Relaxed structures from a DFT study of RhCp(CO)2 adsorbed on Rh(111) precovered with 5.1 O per nm²

They can include metastable forms and reference structures, such as a clean host or a free molecule. Learned potentials proposed many of the starting structures, and made any amorphous part.

A slab (C7H5O10Rh101), relaxed in rev-vdW-DF2 with the first 50 atoms held:
123
Lattice="13.4753 0 0 -6.7377 11.67 0 0 0 27.5" pbc="T T F"
Rh 0 1.556 6
Rh 2.695 1.556 6
Rh 5.39 1.556 6
Rh 8.085 1.556 6
Rh 10.78 1.556 6
Rh -1.347 3.89 6
Rh 1.348 3.89 6
Rh 4.043 3.89 6
Rh 6.738 3.89 6
Rh 9.433 3.89 6
Rh -2.695 6.224 6
Rh 0 6.224 6
Rh 2.695 6.224 6
Rh 5.39 6.224 6
Rh 8.085 6.224 6
Rh -4.043 8.558 6
Rh -1.347 8.558 6
Rh 1.348 8.558 6
Rh 4.043 8.558 6
Rh 6.738 8.558 6
Rh -5.39 10.892 6
Rh -2.695 10.892 6
Rh 0 10.892 6
Rh 2.695 10.892 6
Rh 5.39 10.892 6
Rh 1.348 0.778 8.2
Rh 4.043 0.778 8.2
Rh 6.738 0.778 8.2
Rh 9.433 0.778 8.2
Rh 12.128 0.778 8.2
Rh 0 3.112 8.2
Rh 2.695 3.112 8.2
Rh 5.39 3.112 8.2
Rh 8.085 3.112 8.2
Rh 10.78 3.112 8.2
Rh -1.347 5.446 8.2
Rh 1.348 5.446 8.2
Rh 4.043 5.446 8.2
Rh 6.738 5.446 8.2
Rh 9.433 5.446 8.2
Rh -2.695 7.78 8.2
Rh 0 7.78 8.2
Rh 2.695 7.78 8.2
Rh 5.39 7.78 8.2
Rh 8.085 7.78 8.2
Rh -4.043 10.114 8.2
Rh -1.347 10.114 8.2
Rh 1.348 10.114 8.2
Rh 4.043 10.114 8.2
Rh 6.738 10.114 8.2
Rh 10.777 0.002 10.315
Rh 1.349 2.335 10.33
Rh 6.737 2.331 10.326
Rh -2.687 4.666 10.349
Rh 0.001 4.667 10.331
Rh 5.391 4.664 10.33
Rh -4.04 7.01 10.346
Rh 4.051 6.998 10.349
Rh 8.085 9.331 10.311
Rh -1.334 2.331 10.39
Rh 4.049 2.346 10.392
Rh 9.429 2.338 10.404
Rh 2.682 4.672 10.415
Rh 8.076 4.657 10.365
Rh -1.357 7.016 10.422
Rh 1.334 6.997 10.354
Rh 6.753 6.994 10.398
Rh -2.691 9.338 10.377
Rh 0.006 9.33 10.395
Rh 2.694 9.342 10.354
Rh 5.388 9.332 10.405
Rh -4.048 11.667 10.379
Rh -1.348 11.666 10.355
Rh 1.338 11.666 10.407
Rh 6.737 11.66 10.386
Rh -2.672 10.913 12.509
Rh 0.035 1.533 12.577
Rh 2.747 1.521 12.575
Rh 5.377 1.523 12.598
Rh 8.081 1.576 12.562
Rh 10.785 1.609 12.599
Rh -1.35 3.855 12.599
Rh 4.031 3.924 12.578
Rh 9.477 3.906 12.604
Rh -2.732 6.247 12.579
Rh -0.03 6.194 12.562
Rh 5.445 6.235 12.59
Rh 8.104 6.196 12.578
Rh 2.692 6.252 12.579
Rh 1.382 8.544 12.575
Rh 4.058 8.521 12.594
Rh 6.704 8.538 12.605
Rh -4.046 8.582 12.588
Rh -5.401 10.86 12.566
Rh 2.717 10.931 12.575
Rh 5.384 10.899 12.586
Rh 1.399 3.909 12.729
Rh 6.73 3.872 12.718
Rh -1.361 8.507 12.737
Rh 0.061 10.857 12.711
O 10.805 0.041 13.825
O 1.407 2.197 13.845
O -0.09 4.705 13.848
O 8.066 9.316 13.842
O 6.746 2.206 13.866
O 5.3 4.748 13.86
O 9.433 5.456 13.871
O 2.704 7.782 13.866
C 0.453 10.646 14.617
C -1.213 8.25 14.664
Rh -1.57 10.301 14.82
H -4.38 11.484 15.158
O 1.325 10.709 15.405
O -1.062 7.436 15.499
H 4.464 1.455 15.637
C -3.484 11.231 15.717
C 4.357 0.428 15.98
H -3.838 9.089 16.279
C -3.199 9.968 16.324
C -1.445 11.385 16.808
C -1.949 10.08 17.033
H 6.243 0.104 17.166
H -1.464 9.288 17.598

A slab (C7H5O10Rh101), relaxed in rev-vdW-DF2 with the first 50 atoms held:
123
Lattice="13.4753 0 0 -6.7377 11.67 0 0 0 27.5" pbc="T T F"
Rh 0 1.556 6
Rh 2.695 1.556 6
Rh 5.39 1.556 6
Rh 8.085 1.556 6
Rh 10.78 1.556 6
Rh -1.347 3.89 6
Rh 1.348 3.89 6
Rh 4.043 3.89 6
Rh 6.738 3.89 6
Rh 9.433 3.89 6
Rh -2.695 6.224 6
Rh 0 6.224 6
Rh 2.695 6.224 6
Rh 5.39 6.224 6
Rh 8.085 6.224 6
Rh -4.043 8.558 6
Rh -1.347 8.558 6
Rh 1.348 8.558 6
Rh 4.043 8.558 6
Rh 6.738 8.558 6
Rh -5.39 10.892 6
Rh -2.695 10.892 6
Rh 0 10.892 6
Rh 2.695 10.892 6
Rh 5.39 10.892 6
Rh 1.348 0.778 8.2
Rh 4.043 0.778 8.2
Rh 6.738 0.778 8.2
Rh 9.433 0.778 8.2
Rh 12.128 0.778 8.2
Rh 0 3.112 8.2
Rh 2.695 3.112 8.2
Rh 5.39 3.112 8.2
Rh 8.085 3.112 8.2
Rh 10.78 3.112 8.2
Rh -1.347 5.446 8.2
Rh 1.348 5.446 8.2
Rh 4.043 5.446 8.2
Rh 6.738 5.446 8.2
Rh 9.433 5.446 8.2
Rh -2.695 7.78 8.2
Rh 0 7.78 8.2
Rh 2.695 7.78 8.2
Rh 5.39 7.78 8.2
Rh 8.085 7.78 8.2
Rh -4.043 10.114 8.2
Rh -1.347 10.114 8.2
Rh 1.348 10.114 8.2
Rh 4.043 10.114 8.2
Rh 6.738 10.114 8.2
Rh 2.694 0.007 10.315
Rh 12.122 2.334 10.349
Rh -2.688 4.66 10.341
Rh 5.386 4.665 10.318
Rh -4.036 6.998 10.342
Rh 1.344 7.012 10.337
Rh 2.693 9.337 10.316
Rh 4.031 11.658 10.341
Rh 0.002 0.01 10.379
Rh 8.086 0.005 10.371
Rh 1.341 2.332 10.421
Rh 4.061 2.318 10.415
Rh 6.743 2.343 10.374
Rh 9.443 2.347 10.381
Rh -0.002 4.661 10.359
Rh 2.691 4.65 10.383
Rh 8.082 4.679 10.394
Rh -1.347 6.992 10.386
Rh 4.028 6.997 10.395
Rh 6.721 7.001 10.354
Rh -5.396 9.345 10.357
Rh -2.705 9.334 10.384
Rh 5.381 9.338 10.4
Rh -0.005 9.351 10.393
Rh -1.354 11.662 10.376
Rh 8.103 1.569 12.521
Rh 2.673 6.228 12.548
Rh -1.38 8.52 12.533
Rh 10.713 1.485 12.575
Rh 2.705 1.561 12.584
Rh 4.049 3.863 12.586
Rh 6.76 3.914 12.596
Rh 9.395 3.876 12.575
Rh -2.666 6.207 12.593
Rh 5.331 6.235 12.599
Rh 0.012 6.289 12.591
Rh 8.073 6.261 12.562
Rh -4.038 8.514 12.583
Rh 4.072 8.542 12.595
Rh 1.334 8.579 12.581
Rh 6.718 8.575 12.607
Rh -5.384 10.907 12.586
Rh -2.72 10.853 12.576
Rh 2.656 10.875 12.588
Rh 5.425 10.864 12.57
Rh -0.047 1.546 12.682
Rh -1.389 3.9 12.694
Rh 1.38 3.899 12.711
Rh -0.052 10.863 12.691
Rh 5.4 1.566 12.751
O 5.393 4.677 13.83
O 2.703 9.31 13.829
O -4.043 11.663 13.826
O 12.001 0.688 13.864
O -0.007 3.116 13.883
O 10.643 4.705 13.871
O 1.354 5.577 13.861
O 8.073 7.792 13.851
C -0.449 10.594 14.586
C 5.143 1.62 14.676
Rh 7.065 0.812 14.823
H 9.41 2.782 15.238
O -0.855 9.787 15.346
H 9.947 0.144 15.545
O 4.396 1.953 15.519
C 8.79 2.056 15.759
C 9.075 0.669 15.93
C 7.542 2.326 16.406
H 7.035 3.288 16.43
C 8.027 0.097 16.733
C 7.091 1.119 17.047
H 1.219 10.723 17.029
H 6.179 1.006 17.627

A slab (C7H5O10Rh101), relaxed in rev-vdW-DF2 with the first 50 atoms held:
123
Lattice="13.4753 0 0 -6.7377 11.67 0 0 0 27.5" pbc="T T F"
Rh 0 1.556 6
Rh 2.695 1.556 6
Rh 5.39 1.556 6
Rh 8.085 1.556 6
Rh 10.78 1.556 6
Rh -1.347 3.89 6
Rh 1.348 3.89 6
Rh 4.043 3.89 6
Rh 6.738 3.89 6
Rh 9.433 3.89 6
Rh -2.695 6.224 6
Rh 0 6.224 6
Rh 2.695 6.224 6
Rh 5.39 6.224 6
Rh 8.085 6.224 6
Rh -4.043 8.558 6
Rh -1.347 8.558 6
Rh 1.348 8.558 6
Rh 4.043 8.558 6
Rh 6.738 8.558 6
Rh -5.39 10.892 6
Rh -2.695 10.892 6
Rh 0 10.892 6
Rh 2.695 10.892 6
Rh 5.39 10.892 6
Rh 1.348 0.778 8.2
Rh 4.043 0.778 8.2
Rh 6.738 0.778 8.2
Rh 9.433 0.778 8.2
Rh 12.128 0.778 8.2
Rh 0 3.112 8.2
Rh 2.695 3.112 8.2
Rh 5.39 3.112 8.2
Rh 8.085 3.112 8.2
Rh 10.78 3.112 8.2
Rh -1.347 5.446 8.2
Rh 1.348 5.446 8.2
Rh 4.043 5.446 8.2
Rh 6.738 5.446 8.2
Rh 9.433 5.446 8.2
Rh -2.695 7.78 8.2
Rh 0 7.78 8.2
Rh 2.695 7.78 8.2
Rh 5.39 7.78 8.2
Rh 8.085 7.78 8.2
Rh -4.043 10.114 8.2
Rh -1.347 10.114 8.2
Rh 1.348 10.114 8.2
Rh 4.043 10.114 8.2
Rh 6.738 10.114 8.2
Rh 0.005 0.001 10.349
Rh 2.699 0.004 10.317
Rh -1.35 2.343 10.349
Rh -2.696 4.668 10.312
Rh 2.701 4.655 10.349
Rh 5.388 4.667 10.32
Rh -4.039 7 10.346
Rh 1.346 7.004 10.345
Rh 2.681 9.331 10.348
Rh 4.031 11.659 10.347
Rh 8.088 0 10.376
Rh 1.342 2.329 10.404
Rh 4.06 2.318 10.411
Rh 6.748 2.344 10.374
Rh 9.443 2.343 10.375
Rh -0.006 4.671 10.389
Rh 8.081 4.681 10.395
Rh -1.348 6.998 10.382
Rh 4.025 7.006 10.4
Rh 6.719 7.004 10.355
Rh -5.39 9.344 10.357
Rh -2.697 9.337 10.396
Rh 5.381 9.339 10.404
Rh -0.007 9.353 10.393
Rh -1.351 11.668 10.383
Rh 8.116 1.566 12.51
Rh 10.75 1.505 12.569
Rh -0.05 1.607 12.59
Rh 2.665 1.595 12.589
Rh -1.386 3.902 12.587
Rh 1.334 3.854 12.589
Rh 4.049 3.871 12.584
Rh 6.765 3.914 12.597
Rh 9.393 3.869 12.579
Rh -2.713 6.179 12.588
Rh 2.685 6.191 12.571
Rh 5.33 6.238 12.601
Rh 8.063 6.259 12.566
Rh -4.03 8.509 12.58
Rh -1.407 8.544 12.583
Rh 4.071 8.544 12.595
Rh 6.726 8.582 12.612
Rh -5.391 10.905 12.585
Rh -2.716 10.859 12.578
Rh 2.665 10.877 12.589
Rh 5.447 10.9 12.588
Rh 5.388 1.58 12.743
Rh 0.005 6.219 12.671
Rh 1.342 8.584 12.699
Rh -0.049 10.912 12.739
O 2.682 0.014 13.805
O 10.726 4.633 13.849
O 5.395 4.682 13.83
O 12.101 0.783 13.86
O 1.418 5.37 13.857
O -0.097 7.816 13.864
O 8.074 7.791 13.853
O 2.806 9.367 13.87
C -0.465 10.729 14.644
C 5.121 1.674 14.663
Rh 7.078 0.952 14.822
H 10.074 0.76 15.402
H 9.021 3.257 15.387
O 4.359 1.974 15.506
O -0.908 10.017 15.467
C 9.134 1.063 15.858
C 8.581 2.378 15.852
C 8.241 0.215 16.596
C 7.344 2.335 16.574
H 6.669 3.175 16.724
H 1.64 10.818 16.761
C 7.148 1.005 17.066
H 6.301 0.652 17.648

A slab (C7H5O10Rh101), relaxed in rev-vdW-DF2 with the first 50 atoms held:
123
Lattice="13.4753 0 0 -6.7377 11.67 0 0 0 27.5" pbc="T T F"
Rh 0 1.556 6
Rh 2.695 1.556 6
Rh 5.39 1.556 6
Rh 8.085 1.556 6
Rh 10.78 1.556 6
Rh -1.347 3.89 6
Rh 1.348 3.89 6
Rh 4.043 3.89 6
Rh 6.738 3.89 6
Rh 9.433 3.89 6
Rh -2.695 6.224 6
Rh 0 6.224 6
Rh 2.695 6.224 6
Rh 5.39 6.224 6
Rh 8.085 6.224 6
Rh -4.043 8.558 6
Rh -1.347 8.558 6
Rh 1.348 8.558 6
Rh 4.043 8.558 6
Rh 6.738 8.558 6
Rh -5.39 10.892 6
Rh -2.695 10.892 6
Rh 0 10.892 6
Rh 2.695 10.892 6
Rh 5.39 10.892 6
Rh 1.348 0.778 8.2
Rh 4.043 0.778 8.2
Rh 6.738 0.778 8.2
Rh 9.433 0.778 8.2
Rh 12.128 0.778 8.2
Rh 0 3.112 8.2
Rh 2.695 3.112 8.2
Rh 5.39 3.112 8.2
Rh 8.085 3.112 8.2
Rh 10.78 3.112 8.2
Rh -1.347 5.446 8.2
Rh 1.348 5.446 8.2
Rh 4.043 5.446 8.2
Rh 6.738 5.446 8.2
Rh 9.433 5.446 8.2
Rh -2.695 7.78 8.2
Rh 0 7.78 8.2
Rh 2.695 7.78 8.2
Rh 5.39 7.78 8.2
Rh 8.085 7.78 8.2
Rh -4.043 10.114 8.2
Rh -1.347 10.114 8.2
Rh 1.348 10.114 8.2
Rh 4.043 10.114 8.2
Rh 6.738 10.114 8.2
Rh 2.699 0.002 10.316
Rh -0.008 4.662 10.339
Rh 5.39 4.664 10.322
Rh 6.726 7 10.347
Rh 9.43 7.002 10.344
Rh 2.689 9.337 10.318
Rh -6.733 11.662 10.347
Rh 4.031 11.659 10.348
Rh 5.385 0 10.381
Rh 8.085 0 10.371
Rh -1.352 2.344 10.354
Rh 1.332 2.322 10.397
Rh 4.057 2.322 10.411
Rh 6.745 2.341 10.373
Rh 9.445 2.34 10.374
Rh -2.695 4.679 10.36
Rh 2.695 4.654 10.37
Rh 8.085 4.677 10.395
Rh -1.346 6.996 10.363
Rh 1.344 7.005 10.362
Rh 4.039 7.005 10.367
Rh -5.385 9.335 10.387
Rh -2.702 9.343 10.38
Rh 5.388 9.341 10.399
Rh -0.009 9.352 10.418
Rh 8.107 1.556 12.511
Rh 2.688 6.228 12.484
Rh -0.058 1.545 12.572
Rh 10.752 1.499 12.571
Rh 2.662 1.596 12.601
Rh 1.379 3.848 12.595
Rh 4.006 3.879 12.607
Rh 6.752 3.908 12.597
Rh 9.393 3.862 12.556
Rh 0.045 6.234 12.589
Rh 5.33 6.234 12.598
Rh 8.044 6.237 12.565
Rh -1.351 8.521 12.559
Rh 1.308 8.523 12.595
Rh 4.072 8.549 12.595
Rh 6.693 8.576 12.598
Rh -5.381 10.899 12.587
Rh -2.724 10.909 12.569
Rh 2.653 10.865 12.591
Rh 5.432 10.885 12.584
Rh 5.4 1.573 12.746
Rh -1.36 3.899 12.696
Rh -2.704 6.206 12.71
Rh -4.054 8.543 12.681
Rh -0.051 10.86 12.72
O 2.676 0.021 13.824
O 0.129 4.705 13.836
O 5.375 4.674 13.827
O 2.689 9.29 13.82
O 12.091 0.762 13.864
O 10.633 4.58 13.889
O 7.963 7.743 13.857
O -2.624 7.82 13.891
C -0.378 10.626 14.63
C 5.135 1.622 14.671
Rh 7.082 0.883 14.82
H 9.146 3.108 15.326
H 10.055 0.558 15.448
O -0.727 9.848 15.441
O 4.375 1.926 15.514
C 8.649 2.272 15.812
C 9.128 0.93 15.88
C 7.401 2.327 16.512
C 8.184 0.167 16.648
H 6.772 3.208 16.617
H 1.524 10.773 16.863
C 7.13 1.031 17.062
H 6.259 0.752 17.65

A slab (C7H5O10Rh101), relaxed in rev-vdW-DF2 with the first 50 atoms held:
123
Lattice="13.4753 0 0 -6.7377 11.67 0 0 0 27.5" pbc="T T F"
Rh 0 1.556 6
Rh 2.695 1.556 6
Rh 5.39 1.556 6
Rh 8.085 1.556 6
Rh 10.78 1.556 6
Rh -1.347 3.89 6
Rh 1.348 3.89 6
Rh 4.043 3.89 6
Rh 6.738 3.89 6
Rh 9.433 3.89 6
Rh -2.695 6.224 6
Rh 0 6.224 6
Rh 2.695 6.224 6
Rh 5.39 6.224 6
Rh 8.085 6.224 6
Rh -4.043 8.558 6
Rh -1.347 8.558 6
Rh 1.348 8.558 6
Rh 4.043 8.558 6
Rh 6.738 8.558 6
Rh -5.39 10.892 6
Rh -2.695 10.892 6
Rh 0 10.892 6
Rh 2.695 10.892 6
Rh 5.39 10.892 6
Rh 1.348 0.778 8.2
Rh 4.043 0.778 8.2
Rh 6.738 0.778 8.2
Rh 9.433 0.778 8.2
Rh 12.128 0.778 8.2
Rh 0 3.112 8.2
Rh 2.695 3.112 8.2
Rh 5.39 3.112 8.2
Rh 8.085 3.112 8.2
Rh 10.78 3.112 8.2
Rh -1.347 5.446 8.2
Rh 1.348 5.446 8.2
Rh 4.043 5.446 8.2
Rh 6.738 5.446 8.2
Rh 9.433 5.446 8.2
Rh -2.695 7.78 8.2
Rh 0 7.78 8.2
Rh 2.695 7.78 8.2
Rh 5.39 7.78 8.2
Rh 8.085 7.78 8.2
Rh -4.043 10.114 8.2
Rh -1.347 10.114 8.2
Rh 1.348 10.114 8.2
Rh 4.043 10.114 8.2
Rh 6.738 10.114 8.2
Rh -0.002 0.009 10.347
Rh 1.349 2.334 10.322
Rh 8.084 4.674 10.321
Rh 10.772 4.665 10.348
Rh -2.699 9.335 10.325
Rh 2.693 9.334 10.32
Rh 1.355 11.667 10.343
Rh 5.373 0.001 10.358
Rh -1.348 2.348 10.389
Rh 4.035 2.337 10.407
Rh 6.733 2.341 10.361
Rh 9.421 2.33 10.389
Rh 0.007 4.668 10.359
Rh 2.692 4.662 10.353
Rh 5.397 4.67 10.352
Rh -4.035 6.994 10.401
Rh -1.342 7.016 10.36
Rh 1.347 7.007 10.407
Rh 4.036 7.007 10.355
Rh 6.735 7 10.404
Rh -5.383 9.323 10.357
Rh 5.385 9.331 10.362
Rh 0.004 9.352 10.398
Rh -4.059 11.667 10.399
Rh 4.05 11.664 10.39
Rh 10.779 1.556 12.536
Rh 2.729 1.536 12.602
Rh 8.101 1.516 12.583
Rh -0.03 1.595 12.599
Rh 5.376 1.581 12.616
Rh 9.411 3.848 12.598
Rh -1.391 3.898 12.587
Rh 1.347 3.868 12.585
Rh 4.109 3.895 12.591
Rh 6.75 3.91 12.588
Rh -2.672 6.211 12.579
Rh 0.021 6.221 12.609
Rh 2.657 6.167 12.598
Rh 5.353 6.281 12.596
Rh 8.078 6.255 12.589
Rh -4.025 8.507 12.616
Rh 1.31 8.541 12.601
Rh 6.723 8.542 12.6
Rh -1.31 8.602 12.589
Rh 4.018 8.567 12.583
Rh -5.424 10.87 12.575
Rh -2.757 10.909 12.591
Rh 0 10.931 12.569
Rh 2.732 10.896 12.601
Rh 5.412 10.929 12.591
O 1.361 2.312 13.818
O 8.096 4.68 13.83
O 2.669 9.333 13.82
O -2.676 9.353 13.817
O 6.735 0.793 13.851
O -1.34 5.438 13.859
O 4.036 5.45 13.852
O 6.718 10.112 13.861
H 7.497 7.216 15.396
H 9.729 5.7 15.548
C 8.487 7.558 15.688
C -3.818 6.758 15.786
C -4.657 8.871 16.185
H -5.341 9.716 16.221
C -2.758 7.584 16.305
H -1.731 7.261 16.458
C -3.26 8.904 16.486
H -2.696 9.767 16.827
Rh 9.131 7.468 17.897
C 9.803 6.229 19.129
C 7.806 8.012 19.1
O 6.988 8.355 19.835
O 10.225 5.468 19.883
